Relaxed point defects in Ba3Ho2O5Cl2 (I4/mmm)

Each is one defect in a periodic cell, named by the atoms that it adds and removes. Nearby atoms may have rearranged, and its site needn't be the most stable one. Unless it was free, the lattice is the bulk crystal's, which may come from another functional.

One O vacancy (Ba15Cl10Ho10O24, charge +2), loosely relaxed in r2SCAN:
59
Lattice="8.8052 -4.4026 0 -4.4026 -8.8052 0 -2.2013 -2.2013 -12.4336" pbc="T T T"
O 2.143 -14.989 -12.382
O 2.278 -11.367 -12.395
Ho 2.224 -10.843 -10.362
Ho 6.581 -6.766 -10.366
Ho -2.215 -6.681 -10.352
Ho -2.198 -11.005 -10.328
Ho 2.21 -6.526 -10.346
O 2.306 -8.768 -10.165
O -2.313 -4.439 -10.185
O 0.08 -11.232 -10.056
O -4.478 -10.787 -10.058
O -0.003 -6.6 -10.058
O 4.34 -11.277 -10.003
O 4.464 -6.324 -10.013
O -2.081 -8.844 -9.917
O 2.081 -4.36 -9.921
Ba 0.019 -8.795 -8.394
Ba 4.399 -8.802 -8.398
Ba -0.019 -4.405 -8.4
Ba -4.228 -8.824 -8.24
Ba 4.233 -4.387 -8.243
Cl 2.213 -11.123 -7.451
Cl 6.593 -6.491 -7.462
Cl -2.195 -11.011 -7.276
Cl 2.171 -6.654 -7.34
Cl -2.188 -6.533 -7.342
Cl 0.001 -8.817 -5.12
Cl 4.409 -8.744 -5.131
Cl 0.014 -4.35 -5.08
Cl -4.401 -8.867 -5.047
Cl 4.382 -4.45 -5.028
Ba 2.206 -11.009 -4.074
Ba -2.199 -6.605 -4.06
Ba 6.606 -6.601 -4.067
Ba 2.194 -6.627 -4.034
Ba 2.201 -2.181 -4.006
O 4.402 -11.004 -2.578
O -0.02 -11.002 -2.41
O -2.203 -8.809 -2.35
O 2.208 -8.802 -2.395
O 0.031 -6.609 -2.42
O 6.615 -4.46 -2.365
O -2.211 -4.339 -2.385
O 2.201 -4.401 -2.269
O 4.42 -6.623 -2.15
Ho 4.391 -8.869 -2.075
Ho 0.003 -8.806 -2.125
Ho -4.394 -8.738 -2.058
Ho -0.017 -4.416 -2.12
Ho 4.423 -4.392 -2.108
O -0.012 -2.183 -2.113
Ba 6.601 -6.626 -0.299
Ba 2.095 -6.53 -0.174
Ba 2.299 -2.277 -0.162
Ba -2.152 -6.639 -0.054
Ba 2.148 -10.984 -0.034
O 0.02 -8.794 0.001
O -0.017 -4.674 -0.012
O 4.406 -4.134 -0.003

One O vacancy (Ba15Cl10Ho10O24, charge +1, atomic moments summing to 0.4 μB), relaxed in r2SCAN:
59
Lattice="8.8052 -4.4026 0 -4.4026 -8.8052 0 -2.2013 -2.2013 -12.4336" pbc="T T T"
O 2.142 -15.071 -12.404
Ba -0.042 -13.193 -12.419
O 2.271 -11.293 -12.412
Ba -4.367 -8.829 -12.43
Ho -2.199 -11.003 -10.322
Ho 2.216 -10.929 -10.347
Ho 6.591 -6.676 -10.349
Ho -2.204 -6.641 -10.342
Ho 2.201 -6.567 -10.338
O -2.243 -4.399 -10.171
O 0.039 -11.127 -10.055
O -4.438 -10.885 -10.059
O 2.244 -8.805 -10.146
O 4.384 -11.135 -10.005
O -2.14 -8.823 -9.964
O -0.002 -6.598 -10.049
O 4.421 -6.467 -10.012
O 2.141 -4.38 -9.977
Ba -0.003 -8.8 -8.407
Ba 4.401 -8.8 -8.429
Ba 0.005 -4.401 -8.411
Ba -4.306 -8.811 -8.3
Ba 4.309 -4.397 -8.302
Cl 2.211 -11.034 -7.383
Cl 6.599 -6.582 -7.388
Cl -2.196 -11.013 -7.309
Cl 2.178 -6.64 -7.343
Cl -2.193 -6.545 -7.348
Cl -4.404 -8.861 -5.062
Cl -0.005 -8.811 -5.109
Cl 4.407 -8.75 -5.111
Cl 0.015 -4.358 -5.075
Cl 4.392 -4.443 -5.047
Ba 2.202 -11.002 -4.066
Ba -2.2 -6.605 -4.065
Ba 2.199 -6.621 -4.034
Ba 6.601 -6.607 -4.04
Ba 2.203 -2.19 -4.017
O 4.403 -11.005 -2.562
O -0.022 -10.999 -2.428
O -2.206 -8.814 -2.368
O 2.207 -8.793 -2.391
O 0.025 -6.612 -2.439
O -2.204 -4.355 -2.389
O 6.608 -4.449 -2.384
O 2.201 -4.402 -2.316
O 4.418 -6.616 -2.179
O -0.011 -2.19 -2.15
Ho 4.395 -8.857 -2.089
Ho -4.399 -8.752 -2.077
Ho 0.001 -8.806 -2.119
Ho -0.011 -4.423 -2.11
Ho 4.416 -4.387 -2.105
Ba 6.604 -6.623 -0.23
Ba 2.112 -6.555 -0.121
Ba 2.279 -2.267 -0.115
O 0.019 -8.786 0.001
O -0.001 -4.633 -0.006
O 4.397 -4.179 -0.001

One Cl vacancy (Ba15Cl9Ho10O25, charge +1), relaxed in r2SCAN:
59
Lattice="8.8052 -4.4026 0 -4.4026 -8.8052 0 -2.2013 -2.2013 -12.4336" pbc="T T T"
O -2.13 -6.469 -12.424
O 2.18 -6.373 -12.43
Ba 0 -8.77 -12.262
Ho 6.627 -6.58 -10.373
Ho 2.179 -11.094 -10.334
Ho -2.259 -11.018 -10.336
O 2.201 -8.835 -10.294
Ho -2.181 -6.556 -10.323
Ho 2.234 -6.58 -10.334
O -0.028 -10.996 -10.157
O -2.182 -8.789 -10.16
O 4.403 -10.969 -10.106
O 0.027 -6.65 -10.051
O 2.202 -4.397 -9.963
O 4.438 -6.608 -9.923
O -2.187 -4.353 -9.878
O 2.2 -13.251 -9.774
O -4.434 -10.991 -9.801
Ba -0.052 -13.181 -8.395
Ba 0.002 -8.806 -8.425
Ba 4.365 -8.838 -8.447
Ba -4.344 -8.747 -8.417
Ba 0.051 -4.441 -8.388
Cl 2.18 -10.951 -7.369
Cl -2.193 -6.602 -7.352
Cl -2.159 -10.967 -7.341
Cl 2.209 -6.662 -7.332
Cl -4.514 -8.901 -5.182
Cl 0.033 -8.778 -5.115
Cl 4.48 -8.697 -5.138
Cl 4.47 -4.525 -5.124
Cl -0.052 -4.352 -5.119
Ba 2.194 -11.016 -4.087
Ba -2.206 -6.611 -4.089
Ba 2.212 -2.2 -4.081
Ba 2.195 -6.609 -3.991
Ba 6.616 -6.608 -3.901
O 4.417 -11.013 -2.569
O -2.206 -8.799 -2.516
O -0.007 -11.009 -2.43
O 2.186 -8.857 -2.351
O -0.02 -6.596 -2.361
O 2.216 -4.391 -2.438
O 6.609 -4.37 -2.362
O 0.024 -2.184 -2.389
O -2.194 -4.387 -2.275
O 4.429 -6.628 -2.208
Ho 4.38 -8.86 -2.105
Ho -4.391 -8.784 -2.122
Ho -0.028 -8.803 -2.134
Ho 0.028 -4.394 -2.097
Ho 4.406 -4.403 -2.094
Ba 2.075 -10.957 -0.126
Ba -2.177 -6.584 -0.111
Ba 2.236 -2.225 -0.14
O 4.475 -9.083 -0.002
O -0.169 -8.943 -0.015
O -4.185 -8.618 -0.019
Ba 6.486 -6.816 -0.014

One Cl vacancy (Ba15Cl9Ho10O25, charge -1), relaxed in r2SCAN:
59
Lattice="8.8052 -4.4026 0 -4.4026 -8.8052 0 -2.2013 -2.2013 -12.4336" pbc="T T T"
O -1.996 -10.847 -12.429
Ba 4.384 -8.669 -12.396
O -2.244 -2.34 -12.426
Ba 0.124 -13.227 -12.311
Ba -4.422 -8.93 -12.329
Ba -0.179 -4.332 -12.303
O 2.211 -13.175 -10.375
O -4.378 -11.012 -10.312
Ho -2.144 -11.008 -10.332
Ho 2.219 -10.93 -10.34
Ho -2.225 -6.655 -10.33
Ho 2.159 -6.61 -10.341
Ho 6.591 -6.6 -10.256
O 4.38 -6.575 -10.199
O -2.186 -4.432 -10.185
O 2.194 -4.405 -10.134
O 0.039 -11.035 -9.961
O 4.397 -11.018 -10.021
O -0.029 -6.6 -10.028
O -2.222 -8.834 -9.941
O 2.227 -8.771 -9.888
Ba 0.023 -13.231 -8.383
Ba -4.419 -8.821 -8.372
Ba 0.003 -8.806 -8.377
Ba 4.442 -8.775 -8.369
Ba -0.038 -4.38 -8.395
Cl -2.239 -11.04 -7.338
Cl 2.221 -11.048 -7.324
Cl -2.197 -6.597 -7.317
Cl 2.211 -6.553 -7.349
Cl 4.402 -8.878 -5.102
Cl -4.364 -8.778 -5.053
Cl -0.025 -8.839 -5.089
Cl 0.012 -4.406 -5.11
Cl 4.396 -4.341 -5.104
Ba 2.205 -6.606 -4.085
Ba 6.602 -6.604 -4.144
Ba 2.208 -11.002 -3.985
Ba -2.192 -6.611 -3.988
Ba 2.203 -2.213 -3.978
O 4.398 -6.587 -2.555
O 2.222 -8.778 -2.46
O 0.017 -6.615 -2.466
O -2.205 -4.4 -2.477
O 0.015 -11.01 -2.383
O 2.192 -4.438 -2.406
O 6.601 -4.424 -2.392
O 0.024 -2.216 -2.387
O -2.188 -8.795 -2.276
O 4.39 -10.993 -2.223
Ho -4.413 -8.819 -2.086
Ho 0.033 -8.81 -2.084
Ho 4.42 -8.757 -2.104
Ho -0.023 -4.416 -2.112
Ho 4.396 -4.411 -2.114
Ba 2.191 -6.576 -0.14
O 4.34 -8.496 -0.008
O 0.021 -4.552 -0.006
O 4.384 -4.646 -0.013

One Ba vacancy (Ba14Cl10Ho10O25, charge -2), loosely relaxed in r2SCAN:
59
Lattice="8.8052 -4.4026 0 -4.4026 -8.8052 0 -2.2013 -2.2013 -12.4336" pbc="T T T"
Ba 0.084 -13.147 -12.424
Ho 2.243 -11.001 -10.368
Ho -2.202 -6.565 -10.363
Ho 2.206 -6.637 -10.368
Ho 6.573 -6.603 -10.365
Ho -2.2 -11.004 -10.338
O 0.014 -11.056 -10.08
O -4.411 -10.959 -10.061
O -2.151 -8.793 -10.071
O 2.159 -4.411 -10.068
O 4.421 -11.078 -9.971
O 2.127 -8.819 -9.979
O 4.39 -6.524 -9.979
O -2.127 -4.384 -9.979
O 2.203 -13.205 -9.929
O 0.002 -6.604 -9.93
Ba 4.41 -8.801 -8.491
Ba 0.011 -13.203 -8.405
Ba -4.404 -8.809 -8.406
Ba -0.008 -8.8 -8.416
Ba 0.003 -4.403 -8.411
Cl -2.191 -11.005 -7.343
Cl 2.202 -10.981 -7.323
Cl -2.214 -6.604 -7.318
Cl 2.213 -6.609 -7.323
Cl 6.601 -6.618 -7.301
Cl -4.398 -8.824 -5.127
Cl 0.001 -8.805 -5.102
Cl 4.408 -8.788 -5.14
Cl -0.006 -4.4 -5.121
Cl 4.419 -4.399 -5.123
Ba 2.213 -11.004 -4.035
Ba -2.207 -6.614 -4.04
Ba 2.198 -6.601 -4.033
Ba 2.206 -2.202 -4.032
Ba 6.611 -6.599 -3.949
O 4.408 -11.007 -2.518
O 4.33 -6.622 -2.467
O -2.184 -4.48 -2.472
O 2.203 -4.402 -2.514
O 6.589 -4.326 -2.472
O 0.081 -2.185 -2.463
O -0.049 -11.017 -2.379
O 2.213 -8.851 -2.377
O -2.212 -8.759 -2.375
O 0.047 -6.592 -2.371
Ho -4.441 -8.808 -2.081
Ho 0.001 -8.804 -2.109
Ho 4.44 -8.805 -2.078
Ho -0.001 -4.364 -2.076
Ho 4.409 -4.439 -2.08
O 4.497 -12.807 -0.006
O 4.324 -9.209 -0.006
O -0.013 -8.817 -0.007
Ba -2.275 -6.655 -0.016
Ba 2.157 -6.521 -0.021
O 0.397 -4.5 -0.004
O 4.008 -4.306 -0.007
Ba 2.263 -2.271 0.001

One Ho vacancy (Ba15Cl10Ho9O25, charge -3), loosely relaxed in r2SCAN:
59
Lattice="8.8052 -4.4026 0 -4.4026 -8.8052 0 -2.2013 -2.2013 -12.4336" pbc="T T T"
Ba 0.393 -13.452 -12.076
Ba -4.651 -9.186 -12.066
Ba 4.663 -8.404 -12.079
Ba -0.384 -4.149 -12.078
Ho -2.09 -11.019 -10.337
Ho 2.218 -10.9 -10.34
Ho -2.21 -6.714 -10.339
Ho 2.093 -6.588 -10.34
O 2.226 -13.063 -10.181
O -4.256 -11.026 -10.189
O 4.261 -6.582 -10.198
O -2.222 -4.547 -10.202
O 4.407 -11.011 -10.08
O 2.201 -4.401 -10.081
O 0.059 -11.02 -9.857
O -2.213 -8.862 -9.855
O 2.218 -8.749 -9.872
O -0.056 -6.588 -9.852
Ba 0.134 -13.327 -8.501
Ba -4.522 -8.935 -8.495
Ba 4.528 -8.676 -8.505
Ba -0.131 -4.276 -8.5
Ba 0.001 -8.806 -8.332
Cl -2.21 -11.09 -7.303
Cl 2.285 -11.006 -7.304
Cl -2.28 -6.597 -7.305
Cl 2.209 -6.521 -7.342
Cl 6.601 -6.599 -7.199
Cl 4.421 -8.808 -5.156
Cl -0.034 -4.381 -5.152
Cl 4.445 -4.383 -5.152
Cl -4.394 -8.823 -5.136
Cl -0.023 -8.819 -5.122
Ba 2.205 -6.598 -4.124
Ba 2.199 -10.985 -4.008
Ba -2.183 -6.591 -4.006
Ba 6.583 -6.612 -3.976
Ba 2.209 -2.226 -4.006
O 0.001 -11.004 -2.481
O 2.208 -8.751 -2.522
O 0.06 -6.608 -2.515
O 4.344 -6.597 -2.495
O 2.197 -4.454 -2.529
O -2.201 -4.405 -2.465
O 4.387 -10.988 -2.439
O -2.179 -8.785 -2.429
O 6.589 -4.417 -2.41
O 0.021 -2.219 -2.404
Ho -4.394 -8.801 -2.19
Ho 0.02 -8.811 -2.088
Ho 4.408 -8.791 -2.089
Ho -0.005 -4.423 -2.085
Ho 4.385 -4.387 -2.089
Ba 2.208 -6.603 -0.24
O -4.392 -8.792 -0.119
O 4.142 -8.739 -0.008
O 0.098 -8.553 -0.006
O 4.296 -4.644 -0.01
O 0.269 -4.512 -0.007

One Ho vacancy (Ba15Cl10Ho9O25, charge -2, atomic moments summing to 1 μB), relaxed in r2SCAN:
59
Lattice="8.8052 -4.4026 0 -4.4026 -8.8052 0 -2.2013 -2.2013 -12.4336" pbc="T T T"
O 1.939 -10.954 -12.43
O -2.132 -10.756 -12.427
O 2.123 -6.847 -12.431
O -1.932 -6.695 -12.428
Ba 0.393 -13.425 -12.154
Ba 4.637 -8.404 -12.157
Ba -4.625 -9.187 -12.142
Ba -0.39 -4.172 -12.148
Ho -2.096 -11.024 -10.332
Ho 2.211 -10.892 -10.336
Ho -2.205 -6.72 -10.336
Ho 2.098 -6.583 -10.335
O 2.259 -13.075 -10.182
O -4.277 -11.048 -10.19
O 4.285 -6.554 -10.2
O -2.259 -4.535 -10.199
O 4.405 -11.015 -10.092
O 2.201 -4.401 -10.049
O 0.048 -11.035 -9.882
O -2.216 -8.857 -9.86
O 2.225 -8.755 -9.877
O -0.043 -6.575 -9.881
Ba 0.115 -13.309 -8.467
Ba -4.508 -8.927 -8.467
Ba 4.518 -8.688 -8.477
Ba -0.113 -4.291 -8.471
Ba 0.001 -8.808 -8.311
Cl -2.213 -11.079 -7.317
Cl 2.276 -11.013 -7.326
Cl -2.266 -6.594 -7.325
Cl 2.214 -6.534 -7.35
Cl 6.6 -6.599 -7.214
Cl -4.394 -8.818 -5.131
Cl -0.023 -8.819 -5.118
Cl 4.418 -8.814 -5.148
Cl -0.029 -4.381 -5.144
Cl 4.442 -4.381 -5.144
Ba 2.207 -6.598 -4.117
Ba 2.199 -10.986 -4.006
Ba -2.183 -6.589 -4.005
Ba 6.583 -6.612 -3.982
Ba 2.209 -2.227 -4.003
O 0.001 -11.004 -2.467
O 2.208 -8.753 -2.501
O 0.057 -6.61 -2.497
O 4.348 -6.596 -2.481
O 2.196 -4.453 -2.507
O -2.201 -4.404 -2.453
O 4.383 -10.986 -2.408
O -2.179 -8.782 -2.404
O 6.589 -4.42 -2.383
O 0.024 -2.219 -2.374
Ho -4.395 -8.8 -2.195
Ho 0.019 -8.813 -2.084
Ho 4.411 -8.788 -2.085
Ho -0.007 -4.424 -2.081
Ho 4.385 -4.386 -2.085
Ba 2.206 -6.602 -0.285
O -4.393 -8.791 -0.116

One interstitial O atom (Ba15Cl10Ho10O26, charge -2), relaxed in r2SCAN:
61
Lattice="8.8052 -4.4026 0 -4.4026 -8.8052 0 -2.2013 -2.2013 -12.4336" pbc="T T T"
O 2.17 -15.296 -12.383
O 1.649 -11.057 -12.405
O -2.093 -10.956 -12.383
O -1.625 -6.677 -12.404
O 2.104 -6.592 -12.377
Ba 0.043 -13.07 -12.191
Ba 0.011 -8.842 -12.179
Ba -0.048 -4.617 -12.201
O 4.412 -10.997 -11.734
Ho 2.549 -11.003 -10.396
Ho -2.542 -6.623 -10.399
Ho -2.203 -10.998 -10.265
Ho 2.205 -6.606 -10.256
Ho 6.612 -6.588 -10.278
O -2.274 -4.418 -10.114
O 2.274 -13.182 -9.998
O -4.409 -11.095 -9.994
O 0.004 -10.989 -9.956
O -2.279 -8.8 -9.986
O 2.288 -8.814 -10.046
O 0.001 -6.6 -9.958
O 4.414 -6.512 -9.997
O 2.207 -4.398 -10.014
O 4.406 -11.004 -9.144
Ba 0.058 -13.116 -8.377
Ba -0.002 -8.8 -8.398
Ba -0.044 -4.481 -8.387
Ba -4.396 -8.856 -8.2
Ba 4.397 -8.745 -8.215
Cl -2.201 -11.052 -7.266
Cl 2.201 -6.563 -7.281
Cl 6.61 -6.615 -7.274
Cl -2.049 -6.61 -7.164
Cl 2.047 -10.966 -7.15
Cl -0.034 -8.807 -5.064
Cl 0.015 -4.351 -5.078
Cl 4.422 -4.445 -5.072
Cl -4.407 -8.832 -4.994
Cl 4.409 -8.787 -5.035
Ba 2.202 -11.012 -3.973
Ba -2.187 -6.572 -3.987
Ba 2.193 -6.605 -3.988
Ba 2.203 -2.195 -3.961
Ba 6.599 -6.643 -3.945
O 2.204 -8.815 -2.527
O 2.2 -4.382 -2.528
O 0 -11.009 -2.401
O 4.426 -11.002 -2.363
O -0.016 -6.613 -2.369
O -2.197 -4.412 -2.444
O 6.591 -4.433 -2.357
O -2.191 -8.778 -2.346
O 4.416 -6.601 -2.31
O -0.017 -2.203 -2.252
Ho -4.403 -8.793 -2.055
Ho 0.036 -8.82 -2.067
Ho 4.369 -4.392 -2.063
Ho 4.383 -8.804 -1.995
Ho 0.022 -4.423 -1.987
Ba -2.189 -6.805 -0.083
Ba 6.618 -6.377 -0.043

One interstitial O atom (Ba15Cl10Ho10O26, charge -1, atomic moments summing to 0.8 μB), loosely relaxed in r2SCAN:
61
Lattice="8.8052 -4.4026 0 -4.4026 -8.8052 0 -2.2013 -2.2013 -12.4336" pbc="T T T"
O 2.168 -15.308 -12.382
O 1.657 -11.088 -12.397
O -2.08 -10.948 -12.384
Ba 4.403 -8.559 -12.431
O -1.64 -6.631 -12.397
O 2.089 -6.593 -12.38
Ba 0.005 -13.141 -12.288
Ba 0.015 -8.834 -12.292
Ba -0.006 -4.541 -12.285
O 4.408 -11.003 -11.497
Ho 2.333 -11.009 -10.353
Ho -2.329 -6.618 -10.356
Ho -2.181 -11.004 -10.268
Ho 2.184 -6.601 -10.263
Ho 6.612 -6.588 -10.275
O -2.236 -4.405 -10.075
O 2.234 -13.195 -9.97
O -4.396 -11.041 -10.026
O -2.219 -8.804 -9.983
O 2.226 -8.807 -10.039
O 4.401 -6.559 -10.026
O 2.206 -4.399 -10.022
O 0.026 -11.006 -9.933
O -0.022 -6.586 -9.935
O 4.406 -11.005 -9.367
Ba 0.034 -13.16 -8.354
Ba -0.003 -8.806 -8.354
Ba -0.027 -4.434 -8.369
Ba -4.386 -8.881 -8.264
Ba 4.391 -8.726 -8.28
Cl -2.203 -11.051 -7.276
Cl 2.196 -6.571 -7.292
Cl 6.609 -6.615 -7.279
Cl 2.156 -10.979 -7.22
Cl -2.148 -6.594 -7.225
Cl -0.038 -8.8 -5.067
Cl -0.024 -4.366 -5.052
Cl 4.437 -4.436 -5.065
Cl -4.406 -8.832 -5.014
Cl 4.44 -8.788 -5.039
Ba 2.199 -11.018 -3.988
Ba -2.191 -6.583 -3.957
Ba 2.196 -6.604 -3.999
Ba 2.206 -2.187 -3.974
Ba 6.603 -6.63 -3.913
O 2.199 -8.818 -2.533
O 2.208 -4.38 -2.526
O -0.001 -11.008 -2.376
O 4.407 -11.005 -2.372
O 0.001 -6.607 -2.352
O -2.188 -8.773 -2.312
O 4.402 -6.61 -2.3
O -2.198 -4.413 -2.288
O 6.592 -4.435 -2.32
O 0.002 -2.203 -2.263
Ho -4.402 -8.794 -2.062
Ho 0.037 -8.816 -2.071
Ho 4.373 -4.397 -2.068
Ho 4.365 -8.814 -2.001
Ho 0.04 -4.419 -1.999
Ba -2.18 -6.83 -0.042

One interstitial Cl atom (Ba15Cl11Ho10O25, charge +1), loosely relaxed in r2SCAN:
61
Lattice="8.8052 -4.4026 0 -4.4026 -8.8052 0 -2.2013 -2.2013 -12.4336" pbc="T T T"
O -2.531 -10.971 -12.394
Ho 6.594 -6.619 -10.513
Ho 2.214 -11.045 -10.387
Ho 2.222 -6.664 -10.413
Ho -2.103 -6.611 -10.417
Ho -2.189 -11.003 -10.309
O -0.032 -11.033 -10.254
O 4.456 -6.649 -10.264
O 4.464 -10.968 -10.187
O -2.084 -4.408 -10.197
O 2.278 -13.237 -10.098
O 2.259 -8.85 -10.089
O 2.206 -4.432 -10.11
O -2.212 -8.821 -9.994
O 0.056 -6.731 -9.974
O -4.441 -11.011 -9.453
Ba 0.038 -13.23 -8.512
Ba 4.449 -8.843 -8.521
Ba 0.047 -8.857 -8.413
Ba -4.241 -8.508 -8.369
Ba 0.217 -4.709 -8.356
Cl -1.217 -2.225 -8.054
Cl -2.07 -11.055 -7.369
Cl 2.195 -11.019 -7.405
Cl 2.322 -6.72 -7.371
Cl -2.122 -6.535 -7.331
Cl 5.663 -6.655 -6.675
Cl -4.491 -8.825 -5.12
Cl 0.09 -8.838 -5.111
Cl -0.032 -4.367 -5.13
Cl 4.279 -8.989 -5.018
Cl 4.406 -4.253 -5.032
Ba -2.207 -10.994 -4.125
Ba -2.19 -6.607 -4.089
Ba 2.22 -6.607 -4.087
Ba 2.187 -11.039 -3.999
Ba 6.655 -6.608 -3.846
O -2.185 -8.807 -2.652
O 0.019 -6.618 -2.482
O 2.222 -4.407 -2.532
O 4.4 -6.629 -2.423
O 4.419 -11.021 -2.349
O -2.174 -4.411 -2.287
O 0.073 -2.213 -2.304
O 0.013 -11.005 -2.215
Ho 0.057 -4.438 -2.152
O 6.639 -4.405 -2.189
O 2.167 -8.858 -2.143
Ho -4.321 -8.802 -2.098
Ho -0.066 -8.777 -2.089
Ho 4.389 -8.831 -2.144
Ho 4.386 -4.423 -2.142
Ba 2.074 -10.91 -0.184
Ba 2.208 -2.263 -0.196
O -3.803 -8.761 -0.056
Ba 2.244 -6.609 -0.061
Ba -2.205 -6.492 -0.115
O 0.245 -4.576 -0.057
O 4.537 -8.747 -0.038
Ba 6.458 -6.728 -0.03
O 4.204 -4.567 -0.048

One interstitial Ba atom (Ba16Cl10Ho10O25, charge +2), relaxed in r2SCAN:
61
Lattice="8.8052 -4.4026 0 -4.4026 -8.8052 0 -2.2013 -2.2013 -12.4336" pbc="T T T"
Ba -0.059 -13.277 -12.354
O 2.593 -11.178 -12.407
O -2.705 -6.576 -12.361
Ho 6.609 -6.571 -10.493
Ho -2.117 -11.049 -10.402
Ho 2.127 -6.577 -10.421
Ho 2.304 -11.066 -10.307
Ho -2.295 -6.574 -10.299
O -0.085 -6.577 -10.259
O -4.387 -11.084 -10.234
O 0.096 -11.042 -10.238
O 2.266 -8.809 -10.2
O 4.387 -6.479 -10.221
O -2.26 -8.824 -10.14
O -2.303 -4.358 -10.126
O 2.2 -4.407 -10.068
O 2.279 -13.236 -9.931
O 4.407 -11.005 -9.233
Ba -4.362 -9.181 -8.566
Ba 0.007 -8.813 -8.583
Ba 4.38 -8.427 -8.639
Ba 0.032 -4.359 -8.484
Ba 4.376 -4.463 -8.423
Cl -2.106 -11.049 -7.4
Cl 6.617 -6.651 -7.357
Cl 2.107 -6.587 -7.417
Cl 1.643 -11.008 -7.212
Cl -1.639 -6.604 -7.249
Ba 4.41 -10.97 -6.583
Cl -4.363 -9.085 -5.171
Cl 0.037 -8.79 -5.055
Cl 4.322 -8.477 -5.147
Cl 4.327 -4.501 -5.06
Cl 0.081 -4.343 -5.068
Ba 6.618 -6.611 -4.051
Ba 2.146 -6.571 -3.98
Ba 2.213 -2.228 -4.02
Ba 2.045 -11.013 -3.916
Ba -1.994 -6.589 -3.942
O 4.43 -10.993 -2.819
O -2.189 -4.38 -2.56
O -0.051 -11.023 -2.417
O -2.186 -8.765 -2.391
O 6.593 -4.404 -2.449
O 2.236 -8.822 -2.269
O 0 -2.161 -2.286
Ho -4.396 -8.746 -2.181
O 4.393 -6.651 -2.184
O 0.014 -6.591 -2.231
O 2.165 -4.431 -2.205
Ho 4.457 -8.884 -2.086
Ho 0.018 -8.831 -2.117
Ho 4.389 -4.429 -2.129
Ho -0.042 -4.348 -2.003
Ba 6.538 -6.605 -0.201
O 4.352 -12.828 -0.111
Ba -2.085 -6.719 -0.069
Ba 2.254 -6.652 -0.138
O 4.441 -4.213 -0.052
Ba 2.335 -2.198 -0.064
O -0.045 -8.95 -0.037

One interstitial Ba atom (Ba16Cl10Ho10O25, charge +1, atomic moments summing to 0.5 μB), relaxed in r2SCAN:
61
Lattice="8.8052 -4.4026 0 -4.4026 -8.8052 0 -2.2013 -2.2013 -12.4336" pbc="T T T"
Ba -0.014 -13.252 -12.386
O 2.612 -11.237 -12.407
O -2.708 -6.566 -12.371
Ho 6.625 -6.566 -10.476
Ho -2.153 -11.074 -10.395
O 2.238 -8.807 -10.35
Ho 2.134 -6.552 -10.439
O 0.083 -11.064 -10.313
Ho 2.319 -11.079 -10.317
Ho -2.291 -6.59 -10.305
O -0.074 -6.589 -10.295
O 4.394 -6.444 -10.308
O -4.389 -11.076 -10.161
O -2.239 -8.845 -10.171
O -2.26 -4.366 -10.184
O 2.171 -4.41 -9.968
O 2.281 -13.236 -9.921
O 4.408 -11.003 -9.358
Ba 4.383 -8.381 -8.664
Ba 0.056 -8.873 -8.618
Ba -4.348 -9.131 -8.508
Ba 4.357 -4.48 -8.428
Ba -0.022 -4.394 -8.44
Cl -2.112 -11.042 -7.388
Cl 2.104 -6.618 -7.416
Cl -1.593 -6.801 -7.274
Cl 6.613 -6.617 -7.344
Cl 1.588 -11.097 -7.219
Ba 4.415 -10.784 -6.692
Cl -4.357 -8.974 -5.144
Cl 0.066 -4.358 -5.073
Cl 0.085 -8.782 -5.029
Cl 4.295 -8.422 -5
Cl 4.317 -4.537 -5.04
Ba 2.096 -11.024 -3.962
Ba -2.038 -6.603 -3.979
Ba 6.641 -6.587 -4.039
Ba 2.211 -2.216 -4.036
Ba 2.123 -6.559 -3.924
O 4.432 -10.99 -2.732
O -2.188 -4.368 -2.574
O -0.032 -11.018 -2.518
O -2.187 -8.78 -2.429
O 6.596 -4.398 -2.421
O -0.008 -2.17 -2.296
Ho -4.385 -8.752 -2.172
O 2.236 -8.807 -2.197
O -0.017 -6.604 -2.227
O 2.159 -4.412 -2.226
Ho 0.01 -8.855 -2.11
Ho 4.465 -8.874 -2.075
O 4.392 -6.623 -2.056
Ho 4.385 -4.393 -2.109
Ho -0.05 -4.365 -2.008
Ba 6.547 -6.611 -0.17
O 4.438 -12.867 -0.101
Ba -2.087 -6.719 -0.077
Ba 2.298 -6.7 -0.064
O 4.415 -4.035 -0.054
O -0.118 -9.043 -0.031
Ba 2.257 -2.212 -0.021
